Relaxed structures from a DFT study of interstitial S at the 30° Shockley partial in Si (Fd-3m)

They can include metastable forms and reference structures, such as a clean host or a free molecule. Learned potentials proposed many of the starting structures, and made any amorphous part.

The defect in the perfect supercell (SSi576), relaxed in r2SCAN:
577
Lattice="20.0042 -18.8602 0 20.0042 18.8602 0 0 0 15.3993" pbc="T T T"
Si 24.448 -12.559 0.009
Si 11.114 -10.215 0
Si 13.337 -7.074 0
Si 8.892 -6.285 0.001
Si 8.893 -3.928 0.002
Si 15.561 -3.93 0.003
Si 35.563 -3.93 0
Si 4.446 -3.144 0.001
Si 11.116 -3.143 0.003
Si 17.783 -3.142 -0.001
Si 4.445 -0.787 0.001
Si 11.119 -0.785 0.007
Si 17.785 -0.784 0.005
Si 37.786 -0.786 -0.001
Si 0 0.001 0
Si 6.669 -0.003 0.004
Si 13.343 -0.003 0.013
Si 20.007 0.004 0.001
Si 33.34 -0.001 -0.001
Si 6.662 2.356 0.007
Si 13.348 2.353 0.022
Si 20.009 2.361 0.006
Si 26.674 2.36 0
Si 33.34 2.356 -0.001
Si 8.922 3.02 0.038
Si 15.569 3.144 0.016
Si 22.23 3.149 0.002
Si 28.897 3.145 0
Si 15.574 5.501 0.022
Si 22.233 5.506 0.005
Si 28.897 5.502 0.001
Si 17.794 6.288 0.01
Si 24.455 6.29 0.002
Si 31.118 6.288 -0.001
Si 11.118 8.608 0.009
Si 17.784 8.646 0.007
Si 24.452 8.647 0.002
Si 13.333 9.426 0.014
Si 20.006 9.433 0.004
Si 26.674 9.433 0.001
Si 13.336 11.784 0.001
Si 20.005 11.79 0.002
Si 26.674 11.79 0.001
Si 15.558 12.573 0.002
Si 22.228 12.575 0.002
Si 22.227 14.932 0.001
Si 17.781 15.717 0.001
Si 11.328 6.231 0.208
Si 9.203 5.258 0.531
Si 18.892 -15.717 1.922
Si 18.889 -13.36 1.92
Si 25.569 -13.377 1.927
Si 14.446 -12.574 1.921
Si 21.109 -12.572 1.918
Si 27.803 -10.26 1.866
Si 14.446 -10.217 1.922
Si 21.112 -10.214 1.913
Si 10.002 -9.429 1.924
Si 16.668 -9.429 1.919
Si 23.334 -9.427 1.909
Si 10.003 -7.072 1.926
Si 16.67 -7.072 1.922
Si 23.337 -7.07 1.911
Si 30.004 -7.086 1.913
Si 12.226 -6.288 1.924
Si 18.891 -6.284 1.918
Si 25.562 -6.288 1.897
Si 32.226 -6.293 1.923
Si 5.559 -3.928 1.927
Si 12.228 -3.931 1.928
Si 18.893 -3.927 1.923
Si 25.561 -3.929 1.909
Si 32.227 -3.934 1.923
Si 7.782 -3.144 1.928
Si 14.45 -3.146 1.929
Si 21.115 -3.139 1.919
Si 27.784 -3.143 1.917
Si 34.45 -3.146 1.924
Si 1.111 -0.786 1.925
Si 7.787 -0.786 1.932
Si 14.454 -0.79 1.937
Si 21.117 -0.782 1.925
Si 27.784 -0.785 1.921
Si 34.451 -0.788 1.924
Si 3.334 -0.003 1.926
Si 16.675 0.001 1.932
Si 23.339 0.007 1.921
Si 30.007 0 1.923
Si 36.673 -0.001 1.924
Si 3.332 2.353 1.924
Si 16.68 2.358 1.939
Si 23.34 2.364 1.926
Si 30.007 2.357 1.924
Si 36.674 2.356 1.923
Si 5.556 3.132 1.934
Si 18.9 3.147 1.933
Si 25.563 3.147 1.925
Si 32.229 3.143 1.923
Si 18.905 5.504 1.938
Si 25.564 5.504 1.927
Si 32.228 5.501 1.923
Si 21.124 6.293 1.93
Si 27.786 6.289 1.925
Si 14.465 8.646 1.941
Si 21.118 8.649 1.929
Si 27.784 8.646 1.926
Si 10.012 9.413 1.921
Si 16.682 9.436 1.936
Si 23.341 9.433 1.928
Si 16.675 11.792 1.928
Si 23.34 11.79 1.927
Si 18.896 12.577 1.928
Si 25.563 12.575 1.927
Si 18.894 14.933 1.926
Si 21.117 15.718 1.926
Si 10.025 -0.04 1.959
Si 10.04 2.305 1.98
Si 12.262 3.124 1.968
Si 14.576 6.293 2.005
Si 12.409 5.474 2.089
Si 7.79 6.24 2.086
Si 20.003 -16.503 3.847
Si 22.225 -15.716 3.847
Si 15.555 -13.36 3.845
Si 22.223 -13.359 3.841
Si 17.775 -12.573 3.842
Si 24.446 -12.573 3.838
Si 11.112 -10.216 3.849
Si 17.778 -10.215 3.843
Si 24.454 -10.215 3.827
Si 13.334 -9.43 3.846
Si 19.999 -9.427 3.837
Si 26.683 -9.442 3.789
Si 13.336 -7.074 3.849
Si 20.002 -7.07 3.84
Si 26.673 -7.08 3.819
Si 15.557 -6.287 3.847
Si 22.224 -6.282 3.835
Si 28.895 -6.291 3.836
Si 22.226 -3.925 3.841
Si 28.895 -3.932 3.841
Si 35.563 -3.93 3.85
Si 17.781 -3.141 3.848
Si 24.449 -3.138 3.833
Si 31.117 -3.145 3.846
Si 24.45 -0.78 3.842
Si 31.117 -0.787 3.847
Si 37.785 -0.786 3.849
Si 0 0 3.849
Si 26.673 0.003 3.845
Si 33.34 -0.001 3.848
Si 26.674 2.36 3.849
Si 33.34 2.356 3.848
Si 28.896 3.145 3.849
Si 35.562 3.143 3.847
Si 28.895 5.502 3.849
Si 31.117 6.287 3.848
Si 8.892 -6.288 3.852
Si 8.894 -3.931 3.854
Si 15.56 -3.93 3.853
Si 11.123 -3.163 3.864
Si 4.448 -3.143 3.852
Si 4.448 -0.786 3.852
Si 11.133 -0.814 3.879
Si 17.785 -0.784 3.856
Si 6.672 -0.004 3.856
Si 13.352 -0.017 3.873
Si 20.006 0.005 3.85
Si 13.361 2.337 3.887
Si 6.675 2.352 3.858
Si 20.009 2.362 3.857
Si 8.903 3.126 3.88
Si 15.581 3.139 3.874
Si 22.23 3.153 3.85
Si 15.641 5.496 3.918
Si 22.232 5.508 3.856
Si 11.147 6.281 3.911
Si 17.84 6.291 3.889
Si 24.454 6.291 3.853
Si 11.122 8.638 3.856
Si 17.794 8.648 3.862
Si 24.452 8.648 3.853
Si 13.344 9.428 3.86
Si 20.013 9.436 3.857
Si 26.674 9.432 3.851
Si 13.337 11.786 3.85
Si 20.008 11.792 3.853
Si 26.673 11.789 3.852
Si 15.56 12.573 3.852
Si 22.23 12.577 3.853
Si 22.229 14.933 3.851
Si 17.781 15.717 3.85
Si 8.92 5.482 3.959
Si 27.783 -10.207 5.734
Si 23.335 -9.426 5.75
Si 25.558 -6.281 5.74
Si 18.89 -15.716 5.77
Si 18.884 -13.359 5.766
Si 25.56 -13.358 5.766
Si 14.442 -12.574 5.769
Si 21.104 -12.57 5.76
Si 14.443 -10.217 5.77
Si 21.111 -10.213 5.758
Si 10.003 -9.43 5.775
Si 16.663 -9.429 5.766
Si 10.003 -7.073 5.777
Si 16.667 -7.072 5.77
Si 23.336 -7.068 5.757
Si 30.006 -7.072 5.766
Si 12.228 -6.295 5.779
Si 18.888 -6.282 5.764
Si 32.229 -6.287 5.774
Si 5.559 -3.929 5.777
Si 12.232 -3.942 5.787
Si 18.892 -3.925 5.771
Si 25.559 -3.922 5.754
Si 32.228 -3.93 5.772
Si 14.453 -3.151 5.784
Si 7.782 -3.146 5.779
Si 21.113 -3.136 5.765
Si 27.783 -3.141 5.764
Si 34.451 -3.144 5.774
Si 1.112 -0.785 5.774
Si 7.785 -0.789 5.781
Si 14.459 -0.795 5.795
Si 21.117 -0.779 5.773
Si 27.784 -0.783 5.769
Si 34.451 -0.787 5.774
Si 3.334 0.001 5.775
Si 10.011 -0.014 5.791
Si 16.68 -0.003 5.787
Si 23.336 0.016 5.762
Si 30.007 0.001 5.772
Si 36.673 0 5.774
Si 10.016 2.341 5.798
Si 3.334 2.359 5.772
Si 16.684 2.353 5.797
Si 23.34 2.369 5.772
Si 30.007 2.358 5.773
Si 36.672 2.357 5.772
Si 5.557 3.145 5.775
Si 12.236 3.139 5.799
Si 18.905 3.145 5.788
Si 25.564 3.148 5.774
Si 32.229 3.143 5.773
Si 12.249 5.498 5.83
Si 18.927 5.502 5.809
Si 25.565 5.505 5.777
Si 32.226 5.501 5.772
Si 7.777 6.297 5.803
Si 14.471 6.287 5.807
Si 21.14 6.292 5.793
Si 27.787 6.289 5.775
Si 14.454 8.644 5.788
Si 21.122 8.648 5.783
Si 27.785 8.646 5.776
Si 10.004 9.43 5.771
Si 16.676 9.432 5.785
Si 23.343 9.434 5.779
Si 16.672 11.789 5.778
Si 23.341 11.79 5.778
Si 18.894 12.575 5.778
Si 25.563 12.575 5.777
Si 18.893 14.932 5.776
Si 21.116 15.718 5.776
Si 26.662 -9.409 7.645
Si 20.001 -16.502 7.695
Si 22.221 -15.714 7.693
Si 15.549 -13.36 7.693
Si 22.21 -13.356 7.683
Si 17.767 -12.572 7.686
Si 24.429 -12.566 7.677
Si 11.114 -10.216 7.7
Si 17.772 -10.214 7.688
Si 24.441 -10.207 7.675
Si 13.336 -9.433 7.699
Si 19.991 -9.423 7.678
Si 13.339 -7.078 7.703
Si 19.997 -7.066 7.686
Si 26.664 -7.051 7.668
Si 8.893 -6.287 7.702
Si 15.56 -6.29 7.7
Si 22.217 -6.276 7.678
Si 28.892 -6.281 7.686
Si 8.894 -3.931 7.704
Si 15.564 -3.934 7.706
Si 22.223 -3.919 7.687
Si 28.893 -3.924 7.691
Si 35.562 -3.929 7.7
Si 11.118 -3.15 7.708
Si 4.446 -3.142 7.701
Si 17.785 -3.144 7.701
Si 24.438 -3.111 7.666
Si 31.117 -3.142 7.696
Si 4.446 -0.785 7.7
Si 11.121 -0.795 7.714
Si 17.789 -0.787 7.709
Si 24.445 -0.762 7.683
Si 31.118 -0.785 7.697
Si 37.785 -0.786 7.699
Si -0.001 0 7.698
Si 6.67 0 7.702
Si 13.342 -0.002 7.715
Si 20.01 0.002 7.703
Si 26.674 0.007 7.693
Si 33.34 0 7.698
Si 6.67 2.358 7.699
Si 13.342 2.357 7.725
Si 20.013 2.359 7.71
Si 26.675 2.363 7.698
Si 33.34 2.357 7.698
Si 8.893 3.143 7.709
Si 15.565 3.144 7.718
Si 22.234 3.148 7.704
Si 28.898 3.146 7.699
Si 35.561 3.143 7.697
Si 8.902 5.502 7.671
Si 15.566 5.501 7.735
Si 22.243 5.504 7.715
Si 28.898 5.503 7.7
Si 11.122 6.289 7.741
Si 17.79 6.288 7.721
Si 24.462 6.29 7.707
Si 31.119 6.287 7.699
Si 11.112 8.646 7.703
Si 17.784 8.646 7.711
Si 24.454 8.647 7.704
Si 13.337 9.43 7.709
Si 20.007 9.433 7.707
Si 26.675 9.432 7.702
Si 13.335 11.788 7.701
Si 20.005 11.79 7.703
Si 26.674 11.789 7.702
Si 15.558 12.573 7.702
Si 22.228 12.575 7.702
Si 22.227 14.932 7.701
Si 17.781 15.717 7.7
Si 7.752 6.307 9.515
Si 18.889 -15.716 9.62
Si 18.871 -13.359 9.61
Si 25.541 -13.355 9.595
Si 14.447 -12.574 9.623
Si 21.082 -12.565 9.595
Si 14.447 -10.218 9.623
Si 21.094 -10.207 9.601
Si 27.767 -10.187 9.564
Si 10.004 -9.43 9.626
Si 16.668 -9.43 9.619
Si 23.31 -9.414 9.587
Si 29.998 -9.424 9.619
Si 10.004 -7.073 9.627
Si 16.671 -7.074 9.623
Si 23.326 -7.054 9.601
Si 30.001 -7.066 9.614
Si 12.227 -6.29 9.627
Si 18.892 -6.285 9.617
Si 32.226 -6.287 9.624
Si 25.528 -6.211 9.556
Si 5.558 -3.928 9.626
Si 12.229 -3.934 9.631
Si 18.895 -3.928 9.624
Si 25.544 -3.874 9.587
Si 32.228 -3.929 9.623
Si 7.781 -3.144 9.627
Si 14.451 -3.146 9.63
Si 21.116 -3.139 9.618
Si 27.782 -3.132 9.613
Si 34.451 -3.144 9.624
Si 1.11 -0.785 9.623
Si 7.781 -0.787 9.627
Si 14.453 -0.789 9.636
Si 21.119 -0.782 9.626
Si 27.785 -0.777 9.619
Si 34.451 -0.786 9.623
Si 3.332 0.001 9.623
Si 10.005 -0.003 9.633
Si 16.675 0 9.633
Si 23.341 0.006 9.621
Si 30.009 0.004 9.622
Si 36.673 -0.001 9.623
Si 3.328 2.359 9.619
Si 10.004 2.355 9.636
Si 16.676 2.358 9.639
Si 23.343 2.362 9.628
Si 30.009 2.361 9.623
Si 36.672 2.357 9.622
Si 5.549 3.147 9.616
Si 12.224 3.148 9.647
Si 18.898 3.146 9.634
Si 25.566 3.146 9.626
Si 32.231 3.145 9.624
Si 18.899 5.503 9.643
Si 25.57 5.503 9.63
Si 32.23 5.502 9.624
Si 21.121 6.29 9.634
Si 27.79 6.289 9.627
Si 14.443 8.644 9.639
Si 21.118 8.647 9.631
Si 27.786 8.646 9.627
Si 16.668 9.43 9.634
Si 23.341 9.432 9.628
Si 16.669 11.787 9.628
Si 23.339 11.789 9.627
Si 18.892 12.574 9.627
Si 25.562 12.575 9.626
Si 18.892 14.931 9.625
Si 21.115 15.717 9.625
Si 12.21 5.507 9.685
Si 14.44 6.286 9.656
Si 26.585 -9.266 11.385
Si 8.843 5.495 11.389
Si 20.002 -16.502 11.546
Si 22.223 -15.711 11.543
Si 15.558 -13.36 11.548
Si 22.182 -13.352 11.515
Si 17.779 -12.572 11.545
Si 24.387 -12.556 11.495
Si 11.115 -10.216 11.55
Si 17.778 -10.215 11.543
Si 24.419 -10.188 11.506
Si 13.337 -9.431 11.549
Si 19.998 -9.426 11.537
Si 20.002 -7.069 11.541
Si 26.634 -6.949 11.469
Si 15.56 -6.287 11.549
Si 22.223 -6.279 11.535
Si 28.891 -6.27 11.534
Si 22.226 -3.922 11.542
Si 28.896 -3.916 11.539
Si 35.561 -3.931 11.55
Si 17.784 -3.142 11.55
Si 24.447 -3.132 11.538
Si 31.119 -3.138 11.547
Si 4.442 -0.787 11.549
Si 24.45 -0.777 11.547
Si 31.12 -0.781 11.547
Si 37.784 -0.786 11.549
Si -0.001 0 11.548
Si 26.675 0.003 11.547
Si 33.342 0.002 11.549
Si 6.657 2.352 11.54
Si 33.342 2.359 11.549
Si 8.871 3.145 11.548
Si 28.898 3.145 11.55
Si 35.564 3.144 11.548
Si 31.12 6.287 11.55
Si 17.78 15.716 11.55
Si 13.338 -7.074 11.551
Si 8.892 -6.286 11.551
Si 8.893 -3.929 11.552
Si 15.562 -3.93 11.553
Si 4.444 -3.144 11.55
Si 11.116 -3.147 11.554
Si 11.118 -0.79 11.556
Si 17.786 -0.785 11.556
Si 6.664 -0.004 11.551
Si 13.34 -0.002 11.56
Si 20.008 0.003 11.551
Si 13.341 2.355 11.565
Si 20.009 2.36 11.557
Si 26.676 2.36 11.55
Si 15.563 3.145 11.564
Si 22.231 3.148 11.552
Si 15.557 5.502 11.577
Si 22.234 5.505 11.556
Si 28.899 5.502 11.552
Si 11.066 6.29 11.608
Si 17.782 6.288 11.566
Si 24.456 6.29 11.553
Si 11.094 8.648 11.554
Si 17.782 8.645 11.558
Si 24.453 8.647 11.552
Si 13.324 9.424 11.561
Si 20.004 9.432 11.555
Si 26.675 9.432 11.551
Si 13.331 11.784 11.551
Si 20.004 11.789 11.552
Si 26.674 11.789 11.551
Si 15.555 12.571 11.552
Si 22.226 12.574 11.551
Si 22.226 14.931 11.55
Si 7.446 6.5 12.944
Si 27.66 -10.032 13.266
Si 25.434 -13.371 13.436
Si 18.893 -15.716 13.472
Si 18.892 -13.358 13.47
Si 14.447 -12.574 13.473
Si 21.114 -12.569 13.466
Si 14.447 -10.217 13.473
Si 21.11 -10.212 13.461
Si 10.003 -9.429 13.475
Si 16.669 -9.43 13.47
Si 23.329 -9.421 13.452
Si 29.971 -9.438 13.465
Si 10.003 -7.072 13.476
Si 16.671 -7.072 13.472
Si 23.335 -7.064 13.459
Si 30.002 -7.077 13.46
Si 12.226 -6.288 13.475
Si 18.892 -6.284 13.468
Si 25.555 -6.273 13.452
Si 32.225 -6.287 13.474
Si 5.558 -3.928 13.475
Si 12.228 -3.931 13.478
Si 18.894 -3.927 13.473
Si 25.558 -3.918 13.465
Si 32.228 -3.93 13.473
Si 7.781 -3.142 13.477
Si 14.45 -3.144 13.478
Si 21.116 -3.139 13.469
Si 27.784 -3.141 13.469
Si 34.451 -3.143 13.474
Si 1.109 -0.787 13.474
Si 7.781 -0.784 13.476
Si 14.452 -0.787 13.484
Si 21.118 -0.782 13.475
Si 27.785 -0.784 13.472
Si 34.452 -0.786 13.474
Si 3.332 -0.001 13.474
Si 10.005 0.001 13.476
Si 16.674 0.001 13.481
Si 23.339 0.007 13.472
Si 30.008 0.001 13.473
Si 36.675 0 13.474
Si 3.331 2.357 13.471
Si 10.017 2.361 13.465
Si 16.675 2.359 13.486
Si 23.341 2.363 13.476
Si 30.008 2.358 13.474
Si 36.675 2.357 13.473
Si 5.557 3.137 13.468
Si 12.239 3.139 13.495
Si 18.898 3.146 13.482
Si 25.564 3.147 13.475
Si 32.23 3.144 13.474
Si 12.206 5.489 13.539
Si 18.902 5.503 13.485
Si 25.565 5.504 13.477
Si 32.23 5.501 13.474
Si 14.435 6.282 13.502
Si 21.123 6.291 13.48
Si 27.787 6.289 13.475
Si 14.441 8.641 13.488
Si 21.118 8.648 13.479
Si 27.785 8.646 13.476
Si 16.666 9.427 13.482
Si 23.34 9.433 13.477
Si 16.668 11.785 13.477
Si 23.34 11.79 13.476
Si 18.891 12.573 13.476
Si 25.562 12.575 13.475
Si 18.891 14.93 13.475
Si 21.114 15.716 13.475
S 8.905 6.702 14.438
Si 26.667 -9.452 15.335
Si 20.005 -16.502 15.397
Si 22.228 -15.716 15.398
Si 15.558 -13.36 15.397
Si 22.227 -13.357 15.397
Si 17.779 -12.573 15.394
Si 17.78 -10.215 15.393
Si 24.44 -10.205 15.379
Si 13.336 -9.431 15.397
Si 20.001 -9.428 15.389
Si 20.003 -7.07 15.392
Si 26.672 -7.086 15.372
Si 15.559 -6.287 15.397
Si 22.225 -6.282 15.387
Si 28.893 -6.293 15.386
Si 22.227 -3.925 15.393
Si 28.893 -3.934 15.393
Si 24.448 -3.134 15.39
Si 31.116 -3.146 15.397
Si 24.45 -0.778 15.396
Si 31.117 -0.788 15.398
Si 26.674 0.003 15.396
Si 35.563 3.143 15.398
